Relaxed surfaces of BeMg26O27 (Fm-3m)

Miller indices refer to the conventional cell with roughly a = 12.5 Å. A slab's termination, or an adsorbate's site, needn't be the most stable one. Unless it was free, the lattice is the bulk crystal's, which may come from another functional.

A (100) slab (2 Be, 52 Mg and 54 O atoms), relaxed in r2SCAN+rVV10 with the first 36 atoms held:
108
Lattice="8.8618 0 0 0 8.8618 0 0 0 24.767" pbc="T T F"
Mg 0 0 11.34
Mg 2.956 0 11.341
Mg 5.906 0 11.341
O 1.476 1.476 11.338
O 4.431 1.478 11.339
O 7.385 1.476 11.338
Mg 0 2.956 11.341
Mg 2.966 2.966 11.322
Mg 5.896 2.966 11.322
O 1.478 4.431 11.339
O 4.431 4.431 11.257
O 7.384 4.431 11.339
Mg 0 5.906 11.341
Mg 2.966 5.896 11.322
Mg 5.896 5.896 11.322
O 1.476 7.385 11.338
O 4.431 7.384 11.339
O 7.385 7.385 11.338
O 2.953 0 13.428
O 5.908 0 13.428
Mg 1.465 1.465 13.445
Mg 4.431 1.475 13.426
Mg 7.397 1.465 13.445
O 0 2.953 13.428
O 2.955 2.955 13.429
O 5.907 2.955 13.429
Mg 1.475 4.431 13.426
Mg 4.431 4.431 13.427
Mg 7.387 4.431 13.426
O 0 5.908 13.428
O 2.955 5.907 13.429
O 5.907 5.907 13.429
Mg 1.465 7.397 13.445
Mg 4.431 7.387 13.426
Mg 7.397 7.397 13.445
O 0 0 13.51
O 1.479 1.479 7.13
O 4.431 1.487 7.11
O 7.383 1.479 7.13
O 1.487 4.431 7.11
O 7.374 4.431 7.11
O 1.479 7.383 7.13
O 4.431 7.374 7.11
O 7.383 7.383 7.13
Mg 0 0 7.172
Mg 2.956 0 7.163
Mg 5.905 0 7.163
Mg 0 2.956 7.163
Mg 2.952 2.952 7.208
Mg 5.909 2.952 7.208
Mg 0 5.905 7.163
Mg 2.952 5.909 7.208
Mg 5.909 5.909 7.208
O 4.431 4.431 7.36
Be 4.431 4.431 9.104
O 0 0 9.247
O 2.957 0 9.242
O 5.905 0 9.242
Mg 1.477 1.477 9.246
Mg 4.431 1.501 9.249
Mg 7.384 1.477 9.246
O 0 2.957 9.242
O 2.993 2.993 9.246
O 5.869 2.993 9.246
Mg 1.501 4.431 9.249
Mg 7.361 4.431 9.249
O 0 5.905 9.242
O 2.993 5.869 9.246
O 5.869 5.869 9.246
Mg 1.477 7.384 9.246
Mg 4.431 7.361 9.249
Mg 7.384 7.384 9.246
Mg 2.93 0 15.518
Mg 5.931 0 15.518
O 1.438 1.438 15.521
O 7.424 1.438 15.521
O 4.431 1.474 15.525
Mg 0 2.93 15.518
Mg 2.953 2.953 15.521
Mg 5.908 2.953 15.521
O 1.474 4.431 15.525
O 4.431 4.431 15.52
O 7.387 4.431 15.525
Mg 0 5.931 15.518
Mg 2.953 5.908 15.521
Mg 5.908 5.908 15.521
O 1.438 7.424 15.521
O 4.431 7.387 15.525
O 7.424 7.424 15.521
Be 0 0 15.663
O 0 0 17.407
Mg 1.479 1.479 17.558
Mg 4.431 1.474 17.604
Mg 7.383 1.479 17.558
O 2.952 2.952 17.637
O 5.91 2.952 17.637
Mg 1.474 4.431 17.604
Mg 4.431 4.431 17.595
Mg 7.387 4.431 17.604
O 2.952 5.91 17.637
O 5.91 5.91 17.637
Mg 1.479 7.383 17.558
Mg 4.431 7.387 17.604
Mg 7.383 7.383 17.558
O 2.943 0 17.657
O 5.918 0 17.657
O 0 2.943 17.657
O 0 5.918 17.657
